Relaxed structures: C2/m Nb6C5(021) on Pm-3m ScAl3(110)

3 cells of Nb6C5(021) on 5 of ScAl3(110), with [1-12] along [1-11]; the film is strained by +2.5% and −0.1% in the plane and −0.5% along its normal. The learned potential PET-MAD placed the film on the substrate, for up to three pairs of terminations. DFT then relaxed up to 6 Å on each side of the interface, with the rest of the substrate held and the rest of the film rigid, and the same atoms of each slab alone.

The interface (60 Al, 60 C, 72 Nb and 20 Sc atoms), relaxed in r2SCAN+rVV10:
212
Lattice="4.0794 5.7692 0 -12.2383 11.5384 0 0 0 38.4" pbc="T T F"
Al -2.041 4.391 6.999
Al 2.039 4.391 6.999
Al -6.119 7.144 6.999
Al -2.04 7.144 6.999
Al 2.04 7.144 6.999
Al -10.2 10.16 6.999
Al -6.12 10.16 6.999
Al -2.041 10.16 6.999
Al -10.198 12.914 6.999
Al -6.119 12.914 6.999
Al -4.084 5.769 8.192
Al -0.005 5.769 8.192
Al 4.075 5.769 8.192
Al -8.164 11.538 8.192
Al -4.084 11.538 8.192
Sc -0.002 2.884 8.422
Sc -8.161 8.653 8.422
Sc -4.081 8.653 8.422
Sc -0.002 8.653 8.422
Sc -8.161 14.423 8.422
Al -2.04 4.341 9.811
Al 2.04 4.341 9.811
Al -6.12 7.198 9.812
Al -2.041 7.198 9.812
Al 2.039 7.198 9.812
Al -10.199 10.11 9.811
Al -6.119 10.11 9.811
Al -2.04 10.11 9.811
Al -10.2 12.967 9.812
Al -6.12 12.967 9.812
Al -0.001 2.884 11.277
Sc -4.081 5.77 11.263
Sc -0.002 5.77 11.263
Sc 4.077 5.77 11.263
Al -8.16 8.653 11.277
Al -4.081 8.653 11.277
Al -0.001 8.653 11.277
Sc -8.161 11.539 11.263
Sc -4.081 11.539 11.263
Al -8.16 14.423 11.277
Al -2.024 4.294 12.72
Al -6.16 7.186 12.734
Al -2.05 7.202 12.678
Al -6.15 10.094 12.708
Al -2.034 10.11 12.71
Al -6.123 13.019 12.736
Al 2.064 4.364 12.775
Al 2.092 7.163 12.774
Al -10.211 10.125 12.761
Al -10.158 13.026 12.763
Sc -4.119 8.657 14.005
Al -0.037 5.759 14.123
Sc 0.033 8.613 14.095
Al -8.108 11.557 14.126
Al -4.148 5.746 14.199
Sc -8.196 8.682 14.231
Al -4.104 11.548 14.164
Sc 0.028 2.891 14.261
Al -12.097 11.582 14.267
Sc -8.113 14.487 14.306
Al -2.155 7.247 15.404
Al -2.082 4.345 15.563
Al 2.129 4.988 15.633
Al -6.102 9.923 15.562
Al -2.081 10.123 15.605
Al -10.073 12.932 15.611
Al -6.032 12.931 15.622
Al -6.135 7.13 15.663
Al -10.234 9.851 16.439
Al 2.091 7.616 16.529
Al -4.068 8.461 16.727
Al -0.263 8.7 16.824
Sc -7.925 11.445 16.873
Al 0.78 3.329 17.033
Sc -0.396 5.987 16.982
Sc -4.228 11.356 17.068
Al -8.74 14.692 17.341
Sc -3.824 5.57 17.497
Sc 0.367 0.66 17.59
Al -7.728 8.556 17.709
Nb 1.872 5.471 18.528
C -9.508 9.575 18.481
Nb -6.251 13.36 18.521
C -1.489 1.742 18.604
Nb -2.235 9.523 18.556
C -5.685 5.719 18.749
Nb -0.962 3.825 19.079
Nb -5.038 7.761 19.149
C -0.101 5.977 19.216
C -4.209 9.961 19.199
Nb -9.091 11.601 19.229
C -8.268 13.694 19.162
Nb 0.538 8.122 19.358
Nb -7.548 15.793 19.602
C -2.839 4.511 19.724
Nb -3.509 12.061 19.686
C -6.917 8.4 19.783
C -11.016 12.176 19.767
Nb -1.989 6.597 20.137
Nb -6.063 10.484 20.123
Nb -10.193 14.285 20.099
C 2.674 4.859 20.4
C -1.393 8.736 20.361
C -5.517 12.636 20.41
Nb -0.606 1.161 20.609
Nb -4.65 5.038 20.632
Nb -8.759 8.93 20.657
C -0.065 3.343 20.951
C -4.119 7.219 20.98
C -8.185 11.075 21.013
Nb 0.636 5.385 21.218
Nb -3.442 9.239 21.237
Nb -7.518 13.133 21.234
Nb -2.05 4.054 21.9
Nb -6.148 7.925 21.936
Nb -10.232 11.751 21.912
C -1.373 6.077 22.104
C -5.456 9.948 22.127
C -9.559 13.778 22.127
Nb -0.781 8.226 22.451
Nb -4.87 12.09 22.473
Nb -8.958 15.908 22.461
C 0.005 0.705 22.702
C -4.055 4.543 22.692
C -8.142 8.414 22.712
Nb 0.619 2.822 22.882
Nb -3.44 6.664 22.897
Nb -7.522 10.53 22.918
C 1.405 4.93 23.276
C -2.661 8.787 23.273
C -6.751 12.641 23.282
Nb -1.9 10.909 23.648
Nb 2.175 7.056 23.65
Nb -5.985 14.761 23.655
C -1.289 3.414 23.864
C -5.368 7.26 23.864
C -9.447 11.106 23.864
Nb -0.472 5.491 24.089
Nb -4.551 9.337 24.089
Nb -8.631 13.183 24.089
C 0.095 7.642 24.435
C -3.984 11.488 24.435
C -8.064 15.334 24.435
Nb -3.307 3.892 24.665
Nb -7.386 7.739 24.665
Nb -11.466 11.585 24.665
Nb 2.175 4.496 25.361
Nb -1.904 8.342 25.361
Nb -5.984 12.188 25.361
C 2.854 6.514 25.589
C -1.226 10.36 25.589
C -5.305 14.206 25.589
Nb -0.656 2.895 25.935
Nb -4.736 6.741 25.935
Nb -8.815 10.587 25.935
C 0.157 4.975 26.161
C -3.923 8.821 26.161
C -8.002 12.667 26.161
Nb 0.777 7.101 26.379
Nb -3.303 10.947 26.379
Nb -7.382 14.793 26.379
C -2.545 3.452 26.739
C -6.624 7.299 26.739
C -10.704 11.145 26.739
Nb -1.766 5.558 27.117
Nb -5.846 9.404 27.117
Nb -9.925 13.25 27.117
C -1.141 7.676 27.327
C -5.22 11.523 27.327
C -9.3 15.369 27.327
Nb 3.722 5.922 27.582
Nb -0.358 9.768 27.582
Nb -4.437 13.614 27.582
C 0.238 2.303 27.912
C -3.842 6.149 27.912
C -7.921 9.995 27.912
Nb 0.941 4.347 28.086
Nb -3.139 8.193 28.086
Nb -7.218 12.039 28.086
Nb -1.777 2.978 28.758
Nb -5.857 6.824 28.758
Nb -9.936 10.67 28.758
C -1.074 5.023 29.061
C -5.153 8.87 29.061
C -9.233 12.716 29.061
Nb -0.537 7.174 29.399
Nb -4.616 11.02 29.399
Nb -8.695 14.866 29.399
C 0.338 9.223 29.697
C -3.741 13.069 29.697
C -7.82 16.915 29.697
Nb 0.87 1.822 29.847
Nb -3.209 5.668 29.847
Nb -7.289 9.514 29.847
C 1.695 3.883 30.259
C -2.384 7.729 30.259
C -6.463 11.575 30.259
Nb 2.432 5.977 30.369
Nb -1.648 9.823 30.369
Nb -5.727 13.67 30.369
C -0.991 2.327 30.863
Nb -0.174 4.507 30.868
C -5.071 6.173 30.863
Nb -4.253 8.353 30.868
C -9.15 10.019 30.863
Nb -8.332 12.199 30.868
C 0.552 6.512 31.264
C -3.528 10.358 31.264
C -7.607 14.204 31.264
Nb 1.168 8.419 31.467
Nb -2.911 12.266 31.467
Nb -6.991 16.112 31.467

The strained slab of C2/m Nb6C5(021) alone (60 C and 72 Nb atoms), relaxed in r2SCAN+rVV10:
132
Lattice="4.0794 5.7692 0 -12.2383 11.5384 0 0 0 25.92" pbc="T T F"
Nb 1.825 5.745 6.527
Nb -2.255 9.591 6.527
Nb -6.334 13.437 6.527
C -1.631 1.899 6.665
C -5.71 5.745 6.665
C -9.79 9.591 6.665
Nb -0.919 3.897 7.105
C -0.104 6.075 7.091
Nb -4.999 7.743 7.105
C -4.184 9.921 7.091
Nb -9.078 11.589 7.105
C -8.263 13.767 7.091
Nb 0.545 8.199 7.533
Nb -3.534 12.045 7.533
Nb -7.614 15.891 7.533
C -2.777 4.517 7.725
C -6.856 8.363 7.725
C -10.936 12.209 7.725
Nb -1.956 6.595 8.101
Nb -6.035 10.441 8.101
Nb -10.114 14.287 8.101
C 2.655 4.946 8.304
C -1.425 8.792 8.304
C -5.504 12.638 8.304
Nb -0.555 1.239 8.547
Nb -4.635 5.085 8.547
Nb -8.714 8.931 8.547
C -0.019 3.39 8.913
C -4.098 7.237 8.913
C -8.178 11.083 8.913
Nb 0.669 5.422 9.19
Nb -3.41 9.268 9.19
Nb -7.49 13.115 9.19
Nb -2.031 4.062 9.885
Nb -6.11 7.908 9.885
Nb -10.19 11.754 9.885
C -1.355 6.098 10.076
C -5.434 9.944 10.076
C -9.514 13.791 10.076
Nb -0.761 8.259 10.393
Nb -4.841 12.105 10.393
Nb -8.92 15.951 10.393
C 0.041 0.727 10.647
C -4.039 4.574 10.647
C -8.118 8.42 10.647
Nb 0.656 2.833 10.841
Nb -3.423 6.679 10.841
Nb -7.503 10.525 10.841
C 1.442 4.952 11.227
C -2.637 8.799 11.227
C -6.716 12.645 11.227
Nb 2.209 7.073 11.604
Nb -1.871 10.919 11.604
Nb -5.95 14.766 11.604
C -1.262 3.427 11.813
C -5.341 7.273 11.813
C -9.421 11.12 11.813
Nb -0.445 5.504 12.038
Nb -4.525 9.35 12.038
Nb -8.604 13.196 12.038
C 0.122 7.655 12.384
C -3.957 11.502 12.384
C -8.037 15.348 12.384
Nb -3.28 3.906 12.614
Nb -7.359 7.752 12.614
Nb -11.439 11.598 12.614
Nb 2.202 4.509 13.31
Nb -1.877 8.356 13.31
Nb -5.957 12.202 13.31
C 2.881 6.527 13.538
C -1.199 10.374 13.538
C -5.278 14.22 13.538
Nb -0.63 2.909 13.883
Nb -4.709 6.755 13.883
Nb -8.788 10.601 13.883
C 0.183 4.989 14.11
C -3.896 8.835 14.11
C -7.976 12.681 14.11
Nb 0.803 7.114 14.328
Nb -3.276 10.96 14.328
Nb -7.356 14.806 14.328
C -2.518 3.466 14.688
C -6.597 7.312 14.688
C -10.677 11.158 14.688
Nb -1.74 5.571 15.066
Nb -5.819 9.417 15.066
Nb -9.898 13.263 15.066
C -1.114 7.69 15.276
C -5.194 11.536 15.276
C -9.273 15.382 15.276
Nb 3.748 5.935 15.531
Nb -0.331 9.781 15.531
Nb -4.411 13.627 15.531
C 0.264 2.316 15.861
C -3.815 6.162 15.861
C -7.894 10.009 15.861
Nb 0.967 4.36 16.035
Nb -3.112 8.206 16.035
Nb -7.191 12.053 16.035
Nb -1.751 2.991 16.707
Nb -5.83 6.837 16.707
Nb -9.909 10.683 16.707
C -1.047 5.037 17.01
C -5.127 8.883 17.01
C -9.206 12.729 17.01
Nb -0.51 7.187 17.348
Nb -4.589 11.033 17.348
Nb -8.669 14.88 17.348
C 0.365 9.236 17.646
C -3.714 13.083 17.646
C -7.794 16.929 17.646
Nb 0.897 1.835 17.795
Nb -3.183 5.681 17.795
Nb -7.262 9.528 17.795
C 1.722 3.896 18.208
C -2.357 7.743 18.208
C -6.437 11.589 18.208
Nb 2.458 5.991 18.318
Nb -1.621 9.837 18.318
Nb -5.7 13.683 18.318
C -0.965 2.34 18.812
Nb -0.147 4.52 18.817
C -5.044 6.186 18.812
Nb -4.226 8.366 18.817
C -9.124 10.033 18.812
Nb -8.306 12.212 18.817
C 0.578 6.525 19.213
C -3.501 10.371 19.213
C -7.581 14.218 19.213
Nb 1.195 8.433 19.415
Nb -2.885 12.279 19.415
Nb -6.964 16.125 19.415

The interface (60 Al, 60 C, 72 Nb and 20 Sc atoms), relaxed in r2SCAN+rVV10:
212
Lattice="4.0794 5.7692 0 -12.2383 11.5384 0 0 0 38.4" pbc="T T F"
Sc -0.002 0.005 7.009
Al 0 2.89 7.043
Sc -4.082 5.774 7.009
Sc -0.002 5.774 7.009
Al -8.159 8.659 7.043
Al -4.079 8.659 7.043
Al 0 8.659 7.043
Sc -8.161 11.544 7.009
Sc -4.082 11.544 7.009
Al -8.159 14.428 7.043
Al -2.039 4.316 8.416
Al 2.04 4.316 8.416
Al -6.119 7.229 8.417
Al -2.04 7.229 8.417
Al 2.04 7.229 8.417
Al -10.198 10.085 8.416
Al -6.119 10.085 8.416
Al -2.039 10.085 8.416
Al -10.199 12.998 8.417
Al -6.119 12.998 8.417
Al -0.001 0.001 9.905
Al -4.08 5.77 9.905
Al -0.001 5.77 9.905
Al -8.16 11.54 9.905
Al -4.08 11.54 9.905
Sc -0.001 2.886 9.975
Sc -8.16 8.655 9.975
Sc -4.08 8.655 9.975
Sc -0.001 8.655 9.975
Sc -8.16 14.424 9.975
Al -2.039 4.336 11.354
Al 2.041 4.336 11.354
Al -6.119 7.205 11.356
Al -2.039 7.205 11.356
Al 2.04 7.205 11.356
Al -10.198 10.105 11.354
Al -6.118 10.105 11.354
Al -2.039 10.105 11.354
Al -10.198 12.974 11.356
Al -6.119 12.974 11.356
Sc 0.008 5.779 12.734
Al -0.038 2.849 12.847
Sc 4.062 5.742 12.805
Al -4.064 8.661 12.825
Al 0.006 8.67 12.78
Sc -4.076 11.563 12.804
Al -8.175 14.393 12.815
Sc -4.066 5.774 12.87
Al -8.126 8.678 12.911
Sc -8.154 11.543 12.862
Al 1.945 4.224 14.165
Al -1.972 4.289 14.217
Al -1.968 7.204 14.19
Al -10.212 10.036 14.215
Al -6.091 7.249 14.304
Al 2.021 7.189 14.281
Al -6.064 10.153 14.345
Al -2.074 10.173 14.274
Al -10.277 12.911 14.315
Al -6.104 13.029 14.301
Al -0.038 5.628 15.526
Sc 0.027 8.798 15.538
Al 3.967 5.644 15.61
Sc -3.997 8.526 15.636
Al -3.946 11.742 15.67
Sc -8.368 14.394 15.675
Al -8.153 11.591 15.85
Sc -0.085 2.629 16.103
Sc -7.969 8.797 16.093
Al 1.872 4.476 16.816
Al -4.141 5.74 16.769
Al -10.335 10.153 16.822
Al -1.581 7.153 16.882
Al -5.474 10.343 17.104
Al 1.459 7.027 17.229
Al -6.466 13.222 17.219
Al -2.509 10.153 17.385
Al -1.633 4.583 17.893
Al -5.724 7.856 17.85
Al -9.818 12.594 17.892
Nb -8.303 16.828 18.411
Nb -0.15 9.028 18.532
Nb -4.191 12.657 18.506
C 0.525 1.465 18.606
C -7.556 8.902 18.57
C -3.497 5.197 18.742
Nb 1.153 3.421 19.11
C 1.896 5.625 19.053
Nb -2.945 7.26 19.113
Nb -7.058 11.016 19.094
C -6.19 13.16 19.222
C -2.124 9.402 19.274
Nb -9.623 9.556 19.341
Nb -1.427 1.973 19.546
Nb -5.522 5.74 19.611
C -8.949 11.71 19.715
C -0.751 4.085 19.771
C -4.855 7.867 19.818
Nb 0.078 6.165 20.126
Nb -4.041 9.942 20.144
Nb -8.097 13.825 20.095
C -7.488 15.959 20.28
C 0.666 8.297 20.401
C -3.441 12.084 20.414
Nb -6.719 8.39 20.624
Nb -10.772 12.248 20.633
Nb -2.602 4.582 20.686
C 2.051 2.901 20.958
C -2.034 6.753 20.979
C -6.158 10.555 20.955
Nb 2.728 4.946 21.165
Nb -1.369 8.778 21.238
Nb -5.465 12.589 21.213
Nb 0.026 3.592 21.897
Nb -4.074 7.422 21.909
Nb -8.151 11.27 21.881
C 0.706 5.62 22.097
C -3.404 9.449 22.12
C -7.471 13.292 22.087
Nb -6.877 15.44 22.419
Nb 1.292 7.755 22.457
Nb -2.81 11.585 22.462
C -1.976 4.077 22.718
C -6.079 7.909 22.699
C -10.154 11.757 22.674
Nb -1.364 6.201 22.904
Nb -5.477 10.028 22.888
Nb -9.523 13.884 22.87
C -8.756 16.002 23.235
C -0.592 8.31 23.276
C -4.688 12.141 23.272
Nb 0.173 0.815 23.636
Nb -3.909 4.662 23.646
Nb -7.999 8.503 23.64
C 0.783 2.932 23.853
C -3.296 6.778 23.853
C -7.376 10.624 23.853
Nb 1.6 5.009 24.078
Nb -2.479 8.855 24.078
Nb -6.559 12.701 24.078
C 2.167 7.16 24.424
C -1.912 11.006 24.424
C -5.992 14.852 24.424
Nb -1.235 3.41 24.654
Nb -5.314 7.256 24.654
Nb -9.394 11.103 24.654
Nb 0.168 7.86 25.35
Nb -3.912 11.706 25.35
Nb -7.991 15.552 25.35
C -3.233 4.109 25.578
C -7.313 7.955 25.578
C -11.392 11.801 25.578
Nb 1.416 2.413 25.923
Nb -2.664 6.259 25.923
Nb -6.743 10.105 25.923
C 2.228 4.493 26.149
C -1.851 8.339 26.149
C -5.931 12.185 26.149
Nb 2.849 6.619 26.367
Nb -1.231 10.465 26.367
Nb -5.31 14.311 26.367
C -0.473 2.97 26.728
C -4.552 6.816 26.728
C -8.632 10.663 26.728
Nb 0.306 5.075 27.106
Nb -3.774 8.922 27.106
Nb -7.853 12.768 27.106
C 0.931 7.194 27.316
C -3.148 11.04 27.316
C -7.228 14.887 27.316
Nb -2.365 3.517 27.571
Nb -6.445 7.363 27.571
Nb -10.524 11.209 27.571
C -1.77 5.667 27.901
C -5.849 9.513 27.901
C -9.929 13.359 27.901
Nb -1.067 7.711 28.075
Nb -5.146 11.557 28.075
Nb -9.226 15.403 28.075
Nb 0.295 2.495 28.747
Nb -3.785 6.341 28.747
Nb -7.864 10.188 28.747
C 0.998 4.541 29.05
C -3.081 8.388 29.05
C -7.161 12.234 29.05
Nb 1.535 6.692 29.388
Nb -2.544 10.538 29.388
Nb -6.623 14.384 29.388
C -1.669 2.972 29.685
C -5.748 6.818 29.685
C -9.828 10.664 29.685
Nb -1.137 5.186 29.835
Nb -5.217 9.032 29.835
Nb -9.296 12.878 29.835
C -0.312 7.247 30.248
C -4.392 11.093 30.248
C -8.471 14.939 30.248
Nb -3.655 3.572 30.358
Nb -7.735 7.418 30.358
Nb -11.814 11.265 30.358
C 1.081 1.845 30.852
Nb 1.899 4.024 30.857
C -2.999 5.691 30.852
Nb -2.181 7.871 30.857
C -7.078 9.537 30.852
Nb -6.26 11.717 30.857
C 2.624 6.03 31.253
C -1.456 9.876 31.253
C -5.535 13.722 31.253
Nb -0.839 2.168 31.455
Nb -4.919 6.014 31.455
Nb -8.998 9.861 31.455

The interface (60 Al, 60 C, 72 Nb and 20 Sc atoms), relaxed in r2SCAN+rVV10:
212
Lattice="4.0794 5.7692 0 -12.2383 11.5384 0 0 0 38.4" pbc="T T F"
Al -2.041 4.391 6.946
Al 2.039 4.391 6.946
Al -6.119 7.144 6.947
Al -2.04 7.144 6.947
Al 2.04 7.144 6.947
Al -10.2 10.16 6.946
Al -6.12 10.16 6.946
Al -2.041 10.16 6.946
Al -10.198 12.914 6.947
Al -6.119 12.914 6.947
Al -4.084 5.769 8.139
Al -0.005 5.769 8.139
Al 4.075 5.769 8.139
Al -8.164 11.538 8.139
Al -4.084 11.538 8.139
Sc -0.002 2.884 8.369
Sc -8.161 8.653 8.369
Sc -4.081 8.653 8.369
Sc -0.002 8.653 8.369
Sc -8.161 14.423 8.369
Al -2.04 4.341 9.759
Al 2.04 4.341 9.759
Al -6.12 7.198 9.759
Al -2.041 7.198 9.759
Al 2.039 7.198 9.759
Al -10.199 10.11 9.759
Al -6.119 10.11 9.759
Al -2.04 10.11 9.759
Al -10.2 12.967 9.759
Al -6.12 12.967 9.759
Al -0.001 2.884 11.224
Sc -4.081 5.77 11.21
Sc -0.002 5.77 11.21
Sc 4.077 5.77 11.21
Al -8.16 8.653 11.224
Al -4.081 8.653 11.224
Al -0.001 8.653 11.224
Sc -8.161 11.539 11.21
Sc -4.081 11.539 11.21
Al -8.16 14.423 11.224
Al 2.029 4.314 12.655
Al -2.02 4.366 12.671
Al -6.126 7.191 12.683
Al -2.012 7.223 12.659
Al 2.073 7.218 12.674
Al -10.219 10.069 12.7
Al -6.149 10.091 12.663
Al -1.998 10.129 12.7
Al -10.222 12.933 12.692
Al -6.128 12.968 12.672
Al 0.072 5.779 14.04
Sc -4.066 8.662 13.978
Sc 0.022 2.901 14.067
Sc 0.098 8.667 14.106
Al -8.238 11.477 14.136
Sc -8.245 14.393 14.078
Al 4.015 5.747 14.19
Al -4.017 5.784 14.174
Sc -8.139 8.597 14.211
Al -4.047 11.534 14.161
Al -2.017 7.359 15.45
Al -6.082 10.104 15.453
Al -6.253 12.907 15.489
Al -1.942 4.481 15.624
Al -5.985 7.111 15.612
Al -10.254 9.983 15.62
Al -1.913 10.235 15.594
Al 2.254 7.408 15.713
Al -10.354 12.871 15.695
Al 1.877 4.131 15.754
Sc 0.082 6.094 16.736
Al -3.908 8.922 16.653
Al -8.176 14.101 16.789
Al 0.135 9.006 17.006
Sc -8.194 11.251 17.064
Sc -4.433 11.779 17.137
Sc -8.291 16.883 17.078
Al -7.223 8.664 17.344
Sc -3.462 6.221 17.72
C 1.42 4.691 17.929
C -6.678 12.669 17.901
Al 0.595 2.572 17.997
C -2.757 8.367 18.172
Nb -2.074 10.387 18.447
Nb -5.946 14.59 18.406
Nb 2.102 6.964 18.569
C -7.939 15.206 19.108
Nb -0.56 5.211 19.203
C 0.065 7.251 19.2
Nb -4.715 9.14 19.201
Nb -8.699 13.169 19.209
C -3.974 11.158 19.268
Nb -3.377 3.594 19.735
Nb -7.397 7.454 19.745
C -2.595 5.683 19.79
C -6.669 9.642 19.789
Nb -11.421 11.434 19.759
C -10.681 13.55 19.828
Nb 2.217 4.168 19.897
Nb -6.038 11.81 19.854
Nb -1.952 7.816 20
C -1.217 9.95 20.42
C -5.226 13.879 20.392
C 2.94 6.2 20.459
Nb -8.49 10.234 20.733
Nb -0.355 2.526 20.786
Nb -4.493 6.32 20.784
C 0.265 4.645 21.032
C -3.877 8.461 21.029
C -7.893 12.382 20.994
Nb -7.08 14.467 21.247
Nb 1.031 6.696 21.3
Nb -3.056 10.543 21.278
C -2.506 3.104 21.631
C -6.571 6.923 21.631
C -10.632 10.858 21.617
Nb -1.828 5.124 21.852
Nb -5.897 8.974 21.871
Nb -9.933 12.899 21.872
Nb 3.68 5.757 22.532
Nb -0.426 9.551 22.527
Nb -4.487 13.436 22.519
C -7.883 9.687 22.742
C 0.284 1.992 22.775
C -3.816 5.801 22.75
Nb 0.852 4.133 23.091
Nb -3.237 7.963 23.088
Nb -7.307 11.834 23.075
C 1.667 6.209 23.333
C -2.43 10.045 23.333
C -6.494 13.917 23.31
Nb -1.796 2.561 23.542
Nb -5.884 6.39 23.545
Nb -9.95 10.267 23.521
C -1.024 4.686 23.911
C -5.104 8.532 23.911
C -9.183 12.378 23.911
Nb -0.259 6.803 24.277
Nb -4.338 10.649 24.277
Nb -8.418 14.495 24.277
C 0.359 8.929 24.497
C -3.72 12.775 24.497
C -7.799 16.621 24.497
Nb -2.903 5.237 24.721
Nb -6.983 9.083 24.721
Nb -11.062 12.929 24.721
C 1.744 3.542 25.068
C -2.336 7.388 25.068
C -6.415 11.234 25.068
Nb 2.421 5.561 25.297
Nb -1.658 9.407 25.297
Nb -5.738 13.254 25.297
Nb -0.256 4.242 25.994
Nb -4.335 8.088 25.994
Nb -8.415 11.934 25.994
C 0.422 6.26 26.222
C -3.657 10.106 26.222
C -7.736 13.952 26.222
Nb 1.007 8.407 26.575
Nb -3.072 12.254 26.575
Nb -7.152 16.1 26.575
C -2.268 4.73 26.79
C -6.348 8.576 26.79
C -10.427 12.422 26.79
Nb -1.641 6.862 27.021
Nb -5.721 10.708 27.021
Nb -9.8 14.554 27.021
C 3.2 5.125 27.38
C -0.879 8.971 27.38
C -4.959 12.817 27.38
Nb -0.091 1.44 27.744
Nb -4.17 5.286 27.744
Nb -8.25 9.132 27.744
C 0.511 3.585 27.982
C -3.568 7.431 27.982
C -7.648 11.278 27.982
Nb 1.287 5.715 28.15
Nb -2.792 9.561 28.15
Nb -6.872 13.407 28.15
C -2.176 2.072 28.52
C -6.255 5.918 28.52
C -10.335 9.764 28.52
Nb -1.516 4.115 28.744
Nb -5.596 7.961 28.744
Nb -9.675 11.807 28.744
Nb -0.205 8.485 29.467
Nb -4.285 12.331 29.467
Nb -8.364 16.177 29.467
C 0.604 0.912 29.741
C -3.475 4.758 29.741
C -7.555 8.604 29.741
Nb 1.13 3.162 29.959
Nb -2.949 7.009 29.959
Nb -7.029 10.855 29.959
C 1.907 5.194 30.323
C -2.173 9.04 30.323
C -6.252 12.887 30.323
Nb -1.482 1.547 30.397
Nb -5.561 5.393 30.397
Nb -9.641 9.239 30.397
C -0.714 3.679 30.916
Nb 0.048 5.837 30.908
C -4.793 7.525 30.916
Nb -4.032 9.683 30.908
C -8.873 11.371 30.916
Nb -8.111 13.529 30.908
C 0.766 7.853 31.387
C -3.313 11.699 31.387
C -7.393 15.545 31.387
Nb -2.632 4.021 31.517
Nb -6.711 7.867 31.517
Nb -10.79 11.713 31.517

The strained slab of C2/m Nb6C5(021) alone (60 C and 72 Nb atoms), relaxed in r2SCAN+rVV10:
132
Lattice="4.0794 5.7692 0 -12.2383 11.5384 0 0 0 26.88" pbc="T T F"
C 1.358 4.932 6.782
C -2.721 8.778 6.782
C -6.801 12.624 6.782
Nb 2.016 6.749 7.132
Nb -2.063 10.595 7.132
Nb -6.143 14.441 7.132
Nb -0.519 5.323 7.746
Nb -4.598 9.169 7.747
Nb -8.678 13.015 7.747
C 0.172 7.33 7.817
C -3.907 11.176 7.817
C -7.987 15.022 7.817
Nb -3.285 3.643 8.35
C -2.564 5.736 8.309
Nb -7.365 7.489 8.35
C -6.644 9.583 8.309
Nb -11.444 11.335 8.35
C -10.723 13.429 8.309
Nb 2.159 4.059 8.473
Nb -1.92 7.905 8.473
Nb -6 11.752 8.473
C 2.91 6.162 8.972
C -1.17 10.009 8.972
C -5.249 13.855 8.972
Nb -0.3 2.482 9.344
Nb -4.38 6.328 9.344
Nb -8.459 10.174 9.344
C 0.258 4.623 9.562
C -3.822 8.469 9.562
C -7.901 12.315 9.562
Nb 1.06 6.695 9.887
Nb -3.02 10.541 9.887
Nb -7.099 14.387 9.887
C -2.467 3.111 10.182
C -6.546 6.958 10.182
C -10.626 10.804 10.182
Nb -1.763 5.147 10.447
Nb -5.842 8.993 10.447
Nb -9.922 12.839 10.447
Nb 3.684 5.714 11.086
Nb -0.395 9.56 11.086
Nb -4.474 13.406 11.086
C 0.299 1.965 11.318
C -3.78 5.811 11.318
C -7.86 9.657 11.318
Nb 0.87 4.112 11.645
Nb -3.209 7.959 11.645
Nb -7.288 11.805 11.645
C 1.69 6.188 11.914
C -2.389 10.034 11.914
C -6.469 13.881 11.914
Nb -1.78 2.544 12.113
Nb -5.859 6.39 12.113
Nb -9.939 10.237 12.113
C -1.008 4.661 12.478
C -5.087 8.507 12.478
C -9.167 12.353 12.478
Nb -0.243 6.778 12.845
Nb -4.322 10.624 12.845
Nb -8.401 14.47 12.845
C 0.376 8.904 13.064
C -3.704 12.75 13.064
C -7.783 16.596 13.064
Nb -2.887 5.212 13.289
Nb -6.966 9.058 13.289
Nb -11.046 12.904 13.289
C 1.76 3.517 13.635
C -2.32 7.363 13.635
C -6.399 11.209 13.635
Nb 2.437 5.536 13.865
Nb -1.642 9.382 13.865
Nb -5.722 13.229 13.865
Nb -0.24 4.217 14.561
Nb -4.319 8.063 14.561
Nb -8.399 11.909 14.561
C 0.439 6.235 14.789
C -3.641 10.081 14.789
C -7.72 13.927 14.789
Nb 1.023 8.383 15.143
Nb -3.056 12.229 15.143
Nb -7.136 16.075 15.143
C -2.252 4.705 15.357
C -6.332 8.551 15.357
C -10.411 12.397 15.357
Nb -1.625 6.837 15.588
Nb -5.705 10.683 15.588
Nb -9.784 14.529 15.588
C 3.216 5.1 15.947
C -0.863 8.946 15.947
C -4.943 12.792 15.947
Nb -0.074 1.415 16.312
Nb -4.154 5.261 16.312
Nb -8.233 9.107 16.312
C 0.527 3.56 16.549
C -3.552 7.407 16.549
C -7.631 11.253 16.549
Nb 1.304 5.69 16.717
Nb -2.776 9.536 16.717
Nb -6.855 13.382 16.717
C -2.159 2.047 17.088
C -6.239 5.893 17.088
C -10.318 9.739 17.088
Nb -1.5 4.09 17.312
Nb -5.579 7.936 17.312
Nb -9.659 11.782 17.312
Nb -0.189 8.46 18.035
Nb -4.268 12.306 18.035
Nb -8.348 16.152 18.035
C 0.62 0.887 18.308
C -3.459 4.733 18.308
C -7.539 8.579 18.308
Nb 1.146 3.138 18.526
Nb -2.933 6.984 18.526
Nb -7.013 10.83 18.526
C 1.923 5.169 18.891
C -2.157 9.016 18.891
C -6.236 12.862 18.891
Nb -1.465 1.522 18.964
Nb -5.545 5.368 18.964
Nb -9.624 9.214 18.964
C -0.698 3.654 19.484
Nb 0.064 5.812 19.476
C -4.777 7.5 19.484
Nb -4.015 9.658 19.476
C -8.856 11.346 19.484
Nb -8.095 13.504 19.476
C 0.782 7.828 19.955
C -3.297 11.674 19.955
C -7.377 15.52 19.955
Nb -2.615 3.996 20.084
Nb -6.695 7.842 20.084
Nb -10.774 11.688 20.084
